Relaxed structures from a DFT study of these cases:
- a layer of atomic O on the Si-terminated tetragonal WSi2(112) surface; 9.7 O atoms/nm²
- subsurface interstitial O under the Si-terminated tetragonal WSi2(112) surface
- inward diffusion of O at the Si-terminated tetragonal WSi2(112) surface
- outward diffusion of O at the Si-terminated tetragonal WSi2(112) surface
- the transition state for diffusion of O into the Si-terminated tetragonal WSi2(112) surface

They can include metastable forms, forms that only their symmetry keeps from distorting, and reference structures, such as a clean host or a free molecule. Many lattices were held, and may come from another functional. Learned potentials proposed many of the starting structures, and made any amorphous part.

A slab (8 O, 48 Si and 20 W atoms), relaxed in rev-vdW-DF2 with the first 20 atoms held:
76
Lattice="9.1245 0 0 -4.5622 9.0855 0 0 0 24" pbc="T T F"
Si 2.281 3.577 5.5
Si 6.843 3.577 5.5
Si -2.281 8.12 5.5
Si 2.281 8.12 5.5
Si 0 2.423 6.17
Si 4.562 2.423 6.17
Si 0 6.966 6.17
Si 4.562 6.966 6.17
W 2.281 1.302 6.821
W 6.843 1.302 6.821
W -2.281 5.844 6.821
W 2.281 5.844 6.821
Si 0 0.18 7.473
Si 4.562 0.18 7.473
Si 0 4.723 7.473
Si 4.562 4.723 7.473
Si 2.281 3.569 8.143
Si 6.843 3.569 8.143
Si -2.281 8.111 8.143
Si 2.281 8.111 8.143
W -0.003 2.437 8.814
W 4.562 2.436 8.81
W 0 6.98 8.8
W 4.565 6.981 8.82
Si 2.281 1.3 9.416
Si 6.839 1.292 9.412
Si -2.278 5.844 9.405
Si 2.28 5.842 9.417
Si 0 0.15 10.128
Si 4.562 0.166 10.136
Si 0.003 4.699 10.117
Si 4.561 4.689 10.101
W 2.301 3.572 10.773
W 6.827 3.567 10.768
W -2.291 8.11 10.771
W 2.294 8.108 10.767
Si 0.004 2.425 11.422
Si 0.008 6.983 11.394
Si 4.554 2.453 11.459
Si 4.554 6.981 11.457
Si -2.288 5.849 12.037
Si 2.268 1.3 12.095
Si 6.838 1.28 12.08
Si 2.279 5.844 12.095
W 4.579 0.178 12.703
W 0 4.701 12.662
W -0.008 0.148 12.75
W 4.553 4.701 12.834
Si 6.871 3.543 13.332
Si 2.191 3.591 13.437
Si -2.229 8.131 13.435
Si 2.255 8.136 13.431
Si 0.017 6.92 13.939
Si 0.026 2.341 14.023
Si 4.569 2.321 14.118
Si 4.622 6.981 14.16
W -2.167 5.781 14.56
W 2.273 1.314 14.672
W 6.883 1.298 14.702
W 2.216 5.902 14.706
Si 4.484 4.722 15.306
Si 7.174 3.572 15.751
Si -3.938 8.975 15.808
Si 1.913 3.36 16.057
Si 0.054 5.485 16.148
Si 2.387 7.912 16.133
O 3.498 0.002 16.202
Si 5.096 0.471 16.152
O 8.122 0.1 16.268
O 5.84 4.616 16.292
O 3.178 4.504 16.367
Si -1.764 7.454 16.403
O 0.617 4.034 16.901
O -3.236 8.004 17.012
O 1.249 8.496 17.232
O -0.697 6.526 17.31

A slab (8 O, 48 Si and 20 W atoms), relaxed in rev-vdW-DF2 with the first 20 atoms held:
76
Lattice="9.1245 0 0 -4.5622 9.0855 0 0 0 24" pbc="T T F"
Si 2.281 3.577 5.5
Si 6.843 3.577 5.5
Si -2.281 8.12 5.5
Si 2.281 8.12 5.5
Si 0 2.423 6.17
Si 4.562 2.423 6.17
Si 0 6.966 6.17
Si 4.562 6.966 6.17
W 2.281 1.302 6.821
W 6.843 1.302 6.821
W -2.281 5.844 6.821
W 2.281 5.844 6.821
Si 0 0.18 7.473
Si 4.562 0.18 7.473
Si 0 4.723 7.473
Si 4.562 4.723 7.473
Si 2.281 3.569 8.143
Si 6.843 3.569 8.143
Si -2.281 8.111 8.143
Si 2.281 8.111 8.143
W 0.001 2.438 8.814
W 4.563 2.438 8.814
W 0 6.981 8.815
W 4.562 6.981 8.815
Si 2.282 1.3 9.408
Si 6.844 1.3 9.408
Si -2.283 5.842 9.409
Si 2.28 5.842 9.409
Si 0.003 0.151 10.122
Si 4.565 0.151 10.122
Si -0.002 4.694 10.122
Si 4.561 4.694 10.122
W 2.28 3.574 10.761
W 6.843 3.574 10.761
W -2.279 8.117 10.761
W 2.283 8.117 10.761
Si 0.003 2.45 11.445
Si 4.565 2.45 11.445
Si -0.004 6.992 11.445
Si 4.559 6.992 11.445
Si 2.293 1.3 12.064
Si 6.856 1.3 12.064
Si -2.292 5.843 12.064
Si 2.271 5.843 12.064
W 0.004 0.156 12.779
W 4.566 0.156 12.779
W -0.004 4.698 12.78
W 4.558 4.698 12.78
Si 2.302 3.577 13.394
Si 6.864 3.577 13.394
Si -2.302 8.12 13.394
Si 2.26 8.12 13.394
Si 0.03 2.397 14.056
Si 4.593 2.397 14.056
Si -0.029 6.941 14.056
Si 4.533 6.941 14.056
W 2.357 1.31 14.618
W 6.919 1.31 14.618
W -2.355 5.854 14.618
W 2.207 5.854 14.618
Si 4.271 0.221 15.656
Si 8.833 0.221 15.656
Si 0.292 4.763 15.652
Si 4.854 4.763 15.652
Si 2.327 3.332 16.006
Si 6.889 3.332 16.007
Si -2.325 7.874 16.007
Si 2.237 7.874 16.007
O 1.281 0.211 16.277
O 5.843 0.211 16.277
O -1.279 4.755 16.276
O 3.283 4.755 16.276
O 0.924 3.696 16.825
O 5.486 3.696 16.826
O -0.923 8.238 16.828
O 3.639 8.239 16.828

A slab (8 O, 48 Si and 20 W atoms), relaxed in rev-vdW-DF2 with the first 20 atoms held:
76
Lattice="9.1245 0 0 -4.5622 9.0855 0 0 0 24" pbc="T T F"
Si 2.281 3.577 5.5
Si 6.843 3.577 5.5
Si -2.281 8.12 5.5
Si 2.281 8.12 5.5
Si 0 2.423 6.17
Si 4.562 2.423 6.17
Si 0 6.966 6.17
Si 4.562 6.966 6.17
W 2.281 1.302 6.821
W 6.843 1.302 6.821
W -2.281 5.844 6.821
W 2.281 5.844 6.821
Si 0 0.18 7.473
Si 4.562 0.18 7.473
Si 0 4.723 7.473
Si 4.562 4.723 7.473
Si 2.281 3.569 8.143
Si 6.843 3.569 8.143
Si -2.281 8.111 8.143
Si 2.281 8.111 8.143
W 0.001 2.437 8.798
W 4.564 2.439 8.808
W 0 6.98 8.812
W 4.559 6.978 8.805
Si 2.284 1.297 9.414
Si 6.844 1.299 9.412
Si -2.284 5.841 9.418
Si 2.28 5.839 9.413
Si 0.005 0.162 10.122
Si 4.563 0.153 10.136
Si -0.003 4.693 10.108
Si 4.563 4.692 10.125
W 2.277 3.57 10.754
W 6.847 3.573 10.762
W -2.267 8.104 10.761
W 2.271 8.105 10.758
Si 0.001 2.454 11.448
Si 4.565 6.978 11.423
Si 4.57 2.436 11.453
Si -0.007 6.985 11.459
Si 2.288 1.292 12.071
Si 6.848 1.294 12.056
Si -2.29 5.836 12.095
Si 2.274 5.844 12.074
W 0.006 0.167 12.663
W 4.561 4.695 12.729
W 4.545 0.155 12.768
W 0.001 4.706 12.77
Si 2.347 3.549 13.371
Si 6.836 3.555 13.44
Si -2.335 8.114 13.447
Si 2.306 8.12 13.408
Si 4.54 6.924 14.012
Si -0.007 2.333 14.067
Si 4.599 2.376 14.105
Si -0.01 6.945 14.137
W 6.896 1.249 14.605
W 2.314 1.291 14.629
W 2.289 5.85 14.633
W -2.368 5.835 14.66
Si 0.208 4.695 15.316
Si 4.121 0.187 15.807
Si 5.032 4.487 15.83
Si 2.156 3.432 15.879
Si -2.548 7.949 16.04
Si 2.361 7.974 15.988
O 5.728 0.169 16.243
O 1.055 0.299 16.32
O -1.181 4.552 16.27
O 3.384 4.647 16.25
Si 8.536 0.73 16.522
Si 7.214 2.959 16.456
O -1.147 8.253 16.943
O 5.718 3.506 17.019
O 3.416 8.391 17.231
O -0.867 2.097 17.486

A slab (8 O, 48 Si and 20 W atoms), relaxed in rev-vdW-DF2 with the first 20 atoms held:
76
Lattice="9.1245 0 0 -4.5622 9.0855 0 0 0 24" pbc="T T F"
Si 2.281 3.577 5.5
Si 6.843 3.577 5.5
Si -2.281 8.12 5.5
Si 2.281 8.12 5.5
Si 0 2.423 6.17
Si 4.562 2.423 6.17
Si 0 6.966 6.17
Si 4.562 6.966 6.17
W 2.281 1.302 6.821
W 6.843 1.302 6.821
W -2.281 5.844 6.821
W 2.281 5.844 6.821
Si 0 0.18 7.473
Si 4.562 0.18 7.473
Si 0 4.723 7.473
Si 4.562 4.723 7.473
Si 2.281 3.569 8.143
Si 6.843 3.569 8.143
Si -2.281 8.111 8.143
Si 2.281 8.111 8.143
W 0 2.434 8.816
W 4.564 2.437 8.812
W 0 6.982 8.815
W 4.562 6.982 8.807
Si 2.282 1.297 9.416
Si 6.844 1.296 9.411
Si -2.284 5.844 9.408
Si 2.281 5.843 9.41
Si 4.564 0.15 10.127
Si 0.002 0.153 10.134
Si -0.001 4.692 10.102
Si 4.558 4.703 10.123
W 2.264 3.564 10.76
W 6.856 3.566 10.765
W -2.276 8.115 10.775
W 2.281 8.115 10.768
Si 4.562 2.431 11.427
Si -0.004 6.989 11.446
Si 4.562 6.993 11.434
Si -0.001 2.447 11.457
Si 2.293 1.289 12.096
Si 6.845 1.297 12.077
Si -2.291 5.838 12.05
Si 2.283 5.851 12.073
W 4.559 4.709 12.667
W 0.003 0.166 12.797
W 4.558 0.155 12.769
W 0.013 4.71 12.76
Si 2.346 3.562 13.338
Si 6.788 3.573 13.392
Si -2.309 8.109 13.432
Si 2.272 8.118 13.401
Si 4.565 6.886 14.03
Si -0.026 2.381 14.116
Si 4.57 2.378 14.056
Si -0.042 6.954 14.113
W 6.834 1.314 14.645
W -2.326 5.786 14.614
W 2.309 1.324 14.691
W 2.257 5.836 14.652
Si 0.245 4.605 15.267
Si 8.762 0.228 15.7
Si 2.548 3.523 15.808
Si -0.512 9.083 15.783
Si 6.739 3.402 15.999
Si 2.148 7.889 15.992
O 1.233 0.033 16.216
O 5.668 0.146 16.27
O -1.104 4.586 16.273
O 3.508 4.891 16.322
Si 5.18 5.284 16.546
Si -2.619 7.496 16.454
O 3.499 8.293 16.863
O -1.139 8.075 16.986
O 5.697 3.842 17.242
O 5.553 6.604 17.53

A slab (8 O, 48 Si and 20 W atoms), relaxed in rev-vdW-DF2 with the first 20 atoms held:
76
Lattice="9.1245 0 0 -4.5622 9.0855 0 0 0 24" pbc="T T F"
Si 2.281 3.577 5.5
Si 6.843 3.577 5.5
Si -2.281 8.12 5.5
Si 2.281 8.12 5.5
Si 0 2.423 6.17
Si 4.562 2.423 6.17
Si 0 6.966 6.17
Si 4.562 6.966 6.17
W 2.281 1.302 6.821
W 6.843 1.302 6.821
W -2.281 5.844 6.821
W 2.281 5.844 6.821
Si 0 0.18 7.473
Si 4.562 0.18 7.473
Si 0 4.723 7.473
Si 4.562 4.723 7.473
Si 2.281 3.569 8.143
Si 6.843 3.569 8.143
Si -2.281 8.111 8.143
Si 2.281 8.111 8.143
W -0.001 2.437 8.808
W 4.562 2.439 8.814
W 0.001 6.979 8.812
W 4.562 6.98 8.804
Si 2.279 1.298 9.414
Si 6.845 1.299 9.414
Si -2.284 5.841 9.414
Si 2.281 5.842 9.414
Si 4.564 0.148 10.106
Si 0.002 0.164 10.132
Si -0.003 4.692 10.107
Si 4.56 4.7 10.129
W 2.267 3.565 10.766
W 6.849 3.57 10.786
W -2.262 8.106 10.77
W 2.269 8.108 10.773
Si 4.563 2.428 11.432
Si -0.012 2.45 11.45
Si -0.001 6.988 11.445
Si 4.567 6.977 11.408
Si 2.28 1.293 12.082
Si 6.839 1.3 12.079
Si -2.293 5.828 12.069
Si 2.292 5.848 12.083
W -0.001 0.175 12.683
W 4.554 4.71 12.689
W 4.554 0.157 12.751
W 0.013 4.717 12.778
Si 2.34 3.542 13.344
Si -2.345 8.109 13.386
Si 2.342 8.127 13.42
Si 6.769 3.574 13.483
Si 4.561 6.904 13.994
Si -0.067 2.311 14.097
Si 4.566 2.365 14.099
Si 0.066 6.91 14.115
W -2.276 5.846 14.649
W 2.244 1.277 14.682
W 6.803 1.256 14.666
W 2.333 5.823 14.685
Si 0.302 4.537 15.27
Si -0.453 8.937 15.31
Si 2.535 3.43 15.807
Si 2.267 7.94 16.053
O 5.536 0.007 16.23
O -1.097 4.525 16.212
O 0.938 0.099 16.32
O 3.583 4.694 16.299
Si -3.179 7.514 16.267
Si 7.17 3 16.528
Si 5.255 5.064 16.517
Si 8.432 0.732 16.564
O 5.892 3.75 17.331
O 3.231 8.466 17.326
O 5.238 6.518 17.424
O -0.839 2.129 17.496

A slab (8 O, 48 Si and 20 W atoms), relaxed in rev-vdW-DF2 with the first 20 atoms held:
76
Lattice="9.1245 0 0 -4.5622 9.0855 0 0 0 24" pbc="T T F"
Si 2.281 3.577 5.5
Si 6.843 3.577 5.5
Si -2.281 8.12 5.5
Si 2.281 8.12 5.5
Si 0 2.423 6.17
Si 4.562 2.423 6.17
Si 0 6.966 6.17
Si 4.562 6.966 6.17
W 2.281 1.302 6.821
W 6.843 1.302 6.821
W -2.281 5.844 6.821
W 2.281 5.844 6.821
Si 0 0.18 7.473
Si 4.562 0.18 7.473
Si 0 4.723 7.473
Si 4.562 4.723 7.473
Si 2.281 3.569 8.143
Si 6.843 3.569 8.143
Si -2.281 8.111 8.143
Si 2.281 8.111 8.143
W -0.002 2.439 8.805
W 4.564 2.441 8.806
W -0.003 6.975 8.803
W 4.563 6.978 8.808
Si 2.278 1.295 9.412
Si 6.847 1.299 9.419
Si -2.285 5.838 9.423
Si 2.281 5.839 9.412
Si 4.565 0.146 10.096
Si 0 0.155 10.128
Si -0.002 4.694 10.129
Si 4.564 4.704 10.142
W 2.283 3.558 10.754
W 6.838 3.563 10.791
W -2.27 8.11 10.751
W 2.268 8.113 10.755
Si -0.009 2.434 11.45
Si 4.568 2.438 11.424
Si 0.002 6.987 11.435
Si 4.555 6.974 11.462
Si 2.284 1.292 12.08
Si 6.856 1.281 12.092
Si -2.296 5.839 12.11
Si 2.282 5.844 12.058
W -0.003 0.152 12.678
W 4.562 0.165 12.739
W -0.014 4.703 12.729
W 4.562 4.693 12.728
Si 2.229 3.559 13.355
Si -2.364 8.13 13.363
Si 6.863 3.588 13.499
Si 2.396 8.113 13.481
Si 4.596 2.383 14.03
Si -0.011 6.967 13.994
Si 0.018 2.327 14.057
Si 4.526 6.786 14.191
W 2.169 5.802 14.589
W 2.329 1.335 14.66
W 6.909 1.266 14.691
W -2.228 5.879 14.699
Si 4.401 0.158 15.264
Si -0.006 5.02 15.567
Si 3.043 3.758 15.788
Si -2.436 8.044 15.802
Si 2.31 7.655 16.119
O 6.71 2.698 16.254
O 1.166 8.989 16.284
O 1.158 0.258 16.373
Si 5.966 4.338 16.543
Si 8.609 0.547 16.6
O 0.074 3.843 16.779
O 4.383 3.899 16.797
O 3.489 8.162 17.174
Si -1.23 3.069 17.409
O -0.658 1.621 17.898
O 6.854 4.184 18.042

A slab (8 O, 48 Si and 20 W atoms), relaxed in rev-vdW-DF2 with the first 20 atoms held:
76
Lattice="9.1245 0 0 -4.5622 9.0855 0 0 0 24" pbc="T T F"
Si 2.281 3.577 5.5
Si 6.843 3.577 5.5
Si -2.281 8.12 5.5
Si 2.281 8.12 5.5
Si 0 2.423 6.17
Si 4.562 2.423 6.17
Si 0 6.966 6.17
Si 4.562 6.966 6.17
W 2.281 1.302 6.821
W 6.843 1.302 6.821
W -2.281 5.844 6.821
W 2.281 5.844 6.821
Si 0 0.18 7.473
Si 4.562 0.18 7.473
Si 0 4.723 7.473
Si 4.562 4.723 7.473
Si 2.281 3.569 8.143
Si 6.843 3.569 8.143
Si -2.281 8.111 8.143
Si 2.281 8.111 8.143
W 0.002 2.44 8.812
W 4.561 2.442 8.821
W -0.002 6.978 8.817
W 4.562 6.98 8.818
Si 2.279 1.3 9.412
Si 6.845 1.301 9.412
Si -2.282 5.842 9.421
Si 2.277 5.843 9.415
Si 0.003 0.162 10.127
Si 4.563 0.151 10.103
Si 0 4.694 10.112
Si 4.563 4.687 10.109
W 2.288 3.579 10.768
W 6.835 3.576 10.777
W -2.277 8.1 10.766
W 2.274 8.103 10.757
Si -0.002 2.451 11.446
Si 4.554 6.973 11.433
Si 4.571 2.442 11.476
Si -0.001 6.991 11.456
Si 2.283 1.293 12.065
Si 6.853 1.288 12.057
Si -2.288 5.844 12.114
Si 2.291 5.853 12.106
W 4.55 0.119 12.747
W 0 0.165 12.673
W -0.017 4.728 12.8
W 4.574 4.703 12.812
Si 2.275 3.554 13.349
Si 6.87 3.56 13.407
Si -2.352 8.11 13.362
Si 2.329 8.126 13.397
Si -0.009 2.358 14.075
Si 4.535 6.946 14.083
Si 4.611 2.266 14.16
Si 0.008 6.942 14.186
W 2.321 1.312 14.625
W 6.888 1.254 14.63
W -2.345 5.898 14.74
W 2.252 5.902 14.676
O 4.52 3.814 14.821
Si 4.298 0.064 15.32
Si 0.235 4.616 15.37
Si -2.511 8.113 15.833
Si 2.236 3.514 15.91
Si 2.375 7.987 16.021
O -1.231 4.553 16.238
Si 4.963 4.73 16.181
O 5.669 0.075 16.308
O 1.078 0.39 16.352
Si 8.535 0.776 16.549
Si 7.132 2.976 16.513
O 3.261 4.823 16.563
O 5.715 3.598 17.177
O 3.441 8.423 17.247
O -0.907 2.129 17.517

A slab (8 O, 48 Si and 20 W atoms), relaxed in rev-vdW-DF2 with the first 20 atoms held:
76
Lattice="9.1245 0 0 -4.5622 9.0855 0 0 0 24" pbc="T T F"
Si 2.281 3.577 5.5
Si 6.843 3.577 5.5
Si -2.281 8.12 5.5
Si 2.281 8.12 5.5
Si 0 2.423 6.17
Si 4.562 2.423 6.17
Si 0 6.966 6.17
Si 4.562 6.966 6.17
W 2.281 1.302 6.821
W 6.843 1.302 6.821
W -2.281 5.844 6.821
W 2.281 5.844 6.821
Si 0 0.18 7.473
Si 4.562 0.18 7.473
Si 0 4.723 7.473
Si 4.562 4.723 7.473
Si 2.281 3.569 8.143
Si 6.843 3.569 8.143
Si -2.281 8.111 8.143
Si 2.281 8.111 8.143
W 0 2.438 8.805
W 4.563 2.44 8.816
W 0.002 6.977 8.821
W 4.559 6.98 8.813
Si 2.28 1.299 9.413
Si 6.846 1.303 9.407
Si -2.286 5.84 9.423
Si 2.281 5.838 9.414
Si 0.004 0.165 10.121
Si 4.565 0.15 10.103
Si -0.003 4.692 10.113
Si 4.564 4.696 10.136
W 2.274 3.574 10.769
W 6.85 3.575 10.779
W -2.261 8.099 10.767
W 2.268 8.099 10.773
Si 4.562 2.439 11.44
Si -0.001 2.459 11.446
Si 4.564 6.97 11.425
Si -0.007 6.981 11.457
Si 6.849 1.304 12.035
Si 2.284 1.299 12.065
Si -2.305 5.825 12.129
Si 2.275 5.839 12.095
W 0.014 0.176 12.647
W 4.558 0.16 12.739
W 4.549 4.702 12.737
W -0.01 4.714 12.824
Si 2.321 3.575 13.372
Si -2.346 8.11 13.367
Si 2.312 8.083 13.36
Si 6.806 3.572 13.482
Si 4.546 6.936 14.042
Si -0.013 2.32 14.063
Si 4.608 2.376 14.105
Si 0.021 6.929 14.195
W 6.876 1.227 14.563
W 2.333 1.285 14.633
W 2.306 5.843 14.707
W -2.336 5.907 14.755
Si 0.248 4.613 15.343
Si -0.269 9.06 15.283
O 3.57 9.077 15.768
Si 2.313 3.377 15.867
Si 5.17 4.541 16.011
Si -2.718 8.23 15.96
O 5.701 0.033 16.211
O 3.491 4.605 16.292
Si 2.379 7.851 16.314
O -1.05 4.376 16.386
Si 7.293 2.798 16.523
O 5.812 3.429 17.082
Si 8.618 0.292 17.356
O -3.515 8.847 17.38
O -0.926 1.865 17.656
O 3.012 8.181 17.877

A slab (8 O, 48 Si and 20 W atoms), relaxed in rev-vdW-DF2 with the first 20 atoms held:
76
Lattice="9.1245 0 0 -4.5622 9.0855 0 0 0 24" pbc="T T F"
Si 2.281 3.577 5.5
Si 6.843 3.577 5.5
Si -2.281 8.12 5.5
Si 2.281 8.12 5.5
Si 0 2.423 6.17
Si 4.562 2.423 6.17
Si 0 6.966 6.17
Si 4.562 6.966 6.17
W 2.281 1.302 6.821
W 6.843 1.302 6.821
W -2.281 5.844 6.821
W 2.281 5.844 6.821
Si 0 0.18 7.473
Si 4.562 0.18 7.473
Si 0 4.723 7.473
Si 4.562 4.723 7.473
Si 2.281 3.569 8.143
Si 6.843 3.569 8.143
Si -2.281 8.111 8.143
Si 2.281 8.111 8.143
W -0.003 2.436 8.848
W 4.572 2.429 8.832
W -0.009 6.983 8.821
W 4.569 6.981 8.812
Si 2.268 1.281 9.404
Si 6.841 1.302 9.425
Si -2.284 5.833 9.419
Si 2.281 5.843 9.404
Si -0.003 0.134 10.117
Si 4.55 0.138 10.112
Si -0.002 4.735 10.121
Si 4.566 4.704 10.119
W 2.377 3.576 10.653
W 6.856 3.564 10.814
W -2.305 8.086 10.771
W 2.252 8.106 10.779
Si -0.083 2.331 11.431
Si 4.52 6.971 11.432
Si 4.564 2.418 11.461
Si -0.041 6.991 11.477
Si 2.345 1.19 12.046
Si 6.797 1.268 12.106
Si -2.364 5.848 12.124
Si 2.252 5.869 12.063
O 1.107 3.432 12.319
W -0.022 0.188 12.693
W 4.544 0.139 12.789
W 4.497 4.666 12.752
W -0.222 4.87 12.926
Si 6.767 3.516 13.437
Si -2.41 8.072 13.392
Si 2.301 8.085 13.426
Si 2.447 3.464 13.548
Si 4.491 6.877 14.057
Si 4.582 2.348 14.17
Si -0.035 6.952 14.239
Si -0.129 2.238 14.274
W 2.286 1.266 14.64
W 2.223 5.801 14.642
W 6.806 1.192 14.692
W -2.425 5.831 14.741
Si -0.337 9.035 15.345
Si 0.197 4.527 15.405
Si -2.576 8.035 15.879
Si 4.963 4.53 15.956
Si 2.3 7.885 16.047
Si 2.09 3.341 16.075
O 5.606 0.015 16.321
O -1.251 4.485 16.306
O 3.305 4.647 16.293
O 1.013 0.307 16.391
Si 7.104 2.906 16.543
Si 8.463 0.682 16.601
O 5.634 3.509 17.116
O 3.364 8.327 17.28
O -0.981 2.035 17.574

A slab (8 O, 48 Si and 20 W atoms), relaxed in rev-vdW-DF2 with the first 20 atoms held:
76
Lattice="9.1245 0 0 -4.5622 9.0855 0 0 0 24" pbc="T T F"
Si 2.281 3.577 5.5
Si 6.843 3.577 5.5
Si -2.281 8.12 5.5
Si 2.281 8.12 5.5
Si 0 2.423 6.17
Si 4.562 2.423 6.17
Si 0 6.966 6.17
Si 4.562 6.966 6.17
W 2.281 1.302 6.821
W 6.843 1.302 6.821
W -2.281 5.844 6.821
W 2.281 5.844 6.821
Si 0 0.18 7.473
Si 4.562 0.18 7.473
Si 0 4.723 7.473
Si 4.562 4.723 7.473
Si 2.281 3.569 8.143
Si 6.843 3.569 8.143
Si -2.281 8.111 8.143
Si 2.281 8.111 8.143
W 0.001 2.441 8.798
W 4.564 2.441 8.82
W 0.001 6.971 8.82
W 4.558 6.972 8.804
Si 2.284 1.301 9.41
Si 6.842 1.303 9.418
Si -2.284 5.839 9.423
Si 2.279 5.84 9.415
Si 0 0.125 10.102
Si 4.559 0.155 10.112
Si 4.566 4.689 10.125
Si -0.003 4.682 10.156
W 2.292 3.581 10.771
W 6.854 3.571 10.783
W -2.28 8.119 10.752
W 2.263 8.112 10.763
Si 0.013 2.318 11.377
Si 4.543 6.947 11.423
Si -0.009 7.041 11.441
Si 4.577 2.421 11.452
Si 2.261 1.286 12.092
Si 6.893 1.296 12.095
Si 2.251 5.838 12.092
Si -2.314 5.866 12.103
W -0.002 0.033 12.659
W 4.569 4.691 12.735
W 4.556 0.183 12.775
W -0.101 4.932 12.815
O 0.16 2.953 13.001
Si 2.459 3.503 13.384
Si 6.75 3.561 13.43
Si -2.349 8.071 13.367
Si 2.324 8.086 13.416
Si 4.53 6.885 14.062
Si 4.595 2.392 14.179
Si 0.003 6.935 14.269
Si -0.011 2.067 14.423
W 2.354 1.247 14.664
W 6.855 1.217 14.68
W -2.374 5.817 14.741
W 2.257 5.797 14.653
Si -0.274 9.041 15.325
Si 0.192 4.563 15.408
Si -2.565 8.021 15.847
Si 5.008 4.496 15.946
Si 2.112 3.37 15.95
Si 2.339 7.878 16.031
O 5.663 0.024 16.304
O -1.234 4.514 16.349
O 3.349 4.636 16.269
O 1.047 0.271 16.447
Si 7.147 2.922 16.556
Si 8.5 0.668 16.654
O 5.672 3.503 17.136
O 3.371 8.319 17.295
O -0.943 2.038 17.592

A slab (8 O, 48 Si and 20 W atoms), relaxed in rev-vdW-DF2 with the first 20 atoms held:
76
Lattice="9.1245 0 0 -4.5622 9.0855 0 0 0 24" pbc="T T F"
Si 2.281 3.577 5.5
Si 6.843 3.577 5.5
Si -2.281 8.12 5.5
Si 2.281 8.12 5.5
Si 0 2.423 6.17
Si 4.562 2.423 6.17
Si 0 6.966 6.17
Si 4.562 6.966 6.17
W 2.281 1.302 6.821
W 6.843 1.302 6.821
W -2.281 5.844 6.821
W 2.281 5.844 6.821
Si 0 0.18 7.473
Si 4.562 0.18 7.473
Si 0 4.723 7.473
Si 4.562 4.723 7.473
Si 2.281 3.569 8.143
Si 6.843 3.569 8.143
Si -2.281 8.111 8.143
Si 2.281 8.111 8.143
W -0.007 2.449 8.834
W 4.57 2.427 8.828
W -0.002 6.978 8.834
W 4.566 6.99 8.792
Si 2.3 1.283 9.415
Si 6.838 1.312 9.419
Si -2.3 5.831 9.439
Si 2.284 5.835 9.421
Si 0.009 0.23 10.088
Si 4.579 0.164 10.127
Si -0.001 4.693 10.121
Si 4.53 4.672 10.074
W 2.233 3.515 10.738
W 6.832 3.578 10.85
W -2.229 8.068 10.801
W 2.263 8.122 10.757
Si 4.603 7.234 11.296
Si 0.033 2.424 11.489
Si 0.044 6.977 11.48
Si 4.576 2.515 11.558
O 4.189 5.657 11.796
Si 6.876 1.249 12.089
Si 2.334 1.286 12.088
Si -2.123 5.784 12.141
Si 2.293 5.801 12.059
W 0.065 0.135 12.718
W 4.599 0.128 12.767
W 0.055 4.662 12.836
Si 2.511 3.524 13.387
W 4.94 4.587 13.356
Si 2.384 8.033 13.377
Si -2.27 8.072 13.376
Si 7.065 3.388 13.466
Si 0.103 2.281 14.148
Si 0.104 6.879 14.19
Si 4.703 2.272 14.29
Si 4.605 7.031 14.296
W 6.981 1.14 14.672
W 2.408 1.246 14.666
W 2.391 5.798 14.684
W -2.271 5.822 14.765
Si -0.216 8.985 15.336
Si 0.316 4.583 15.385
Si -2.581 8.038 15.843
Si 4.985 4.518 15.929
Si 2.212 3.36 15.957
Si 2.49 7.9 16.039
O -1.161 4.498 16.249
O 1.187 9.062 16.284
O 1.138 0.348 16.443
O 3.352 4.619 16.441
Si 7.206 2.897 16.504
Si 8.584 0.714 16.622
O 5.747 3.516 17.055
O 3.48 8.37 17.328
O -0.863 2.088 17.562

A slab (8 O, 48 Si and 20 W atoms), relaxed in rev-vdW-DF2 with the first 20 atoms held:
76
Lattice="9.1245 0 0 -4.5622 9.0855 0 0 0 24" pbc="T T F"
Si 2.281 3.577 5.5
Si 6.843 3.577 5.5
Si -2.281 8.12 5.5
Si 2.281 8.12 5.5
Si 0 2.423 6.17
Si 4.562 2.423 6.17
Si 0 6.966 6.17
Si 4.562 6.966 6.17
W 2.281 1.302 6.821
W 6.843 1.302 6.821
W -2.281 5.844 6.821
W 2.281 5.844 6.821
Si 0 0.18 7.473
Si 4.562 0.18 7.473
Si 0 4.723 7.473
Si 4.562 4.723 7.473
Si 2.281 3.569 8.143
Si 6.843 3.569 8.143
Si -2.281 8.111 8.143
Si 2.281 8.111 8.143
W -0.009 2.443 8.803
W 4.573 2.445 8.813
W -0.016 6.978 8.813
W 4.574 6.981 8.802
Si 2.278 1.3 9.411
Si 6.849 1.298 9.405
Si -2.287 5.837 9.433
Si 2.282 5.843 9.411
Si 4.558 0.149 10.107
Si 0.002 0.162 10.124
Si 0.004 4.705 10.125
Si 4.56 4.713 10.121
W 2.279 3.573 10.746
W 2.263 8.084 10.739
W 6.851 3.555 10.847
W -2.267 8.104 10.804
Si 4.548 2.448 11.419
Si 0.047 2.466 11.435
Si 4.56 6.99 11.414
Si -0.018 6.987 11.465
Si 6.841 1.203 11.98
Si 2.28 1.303 12.062
Si 2.237 5.866 12.096
Si -2.292 5.802 12.17
W -0.015 0.184 12.674
W 4.491 4.755 12.676
W 4.585 0.178 12.757
W 0.046 4.765 12.773
O 7.053 2.823 13.007
Si 2.318 3.59 13.388
Si -2.385 8.116 13.445
Si 2.329 8.115 13.399
Si 4.428 2.305 14.044
Si 4.529 6.947 14.031
Si 0.064 2.347 14.117
Si 6.212 3.702 14.17
Si -0.014 6.955 14.236
W 2.312 1.308 14.617
W 6.927 1.269 14.648
W 2.288 5.879 14.683
W -2.421 5.92 14.776
Si 4.285 0.021 15.389
Si 0.241 4.63 15.363
Si 2.215 3.42 15.942
Si 2.392 7.985 16.034
Si -2.287 8.096 16.126
O 5.744 0.174 16.265
O 3.45 4.661 16.321
Si 5.13 4.787 16.347
O 1.153 0.376 16.351
O -1.081 4.585 16.427
Si 8.614 0.75 16.537
Si 7.285 3.011 16.566
O 3.485 8.414 17.239
O 5.822 3.571 17.259
O -0.791 2.097 17.528
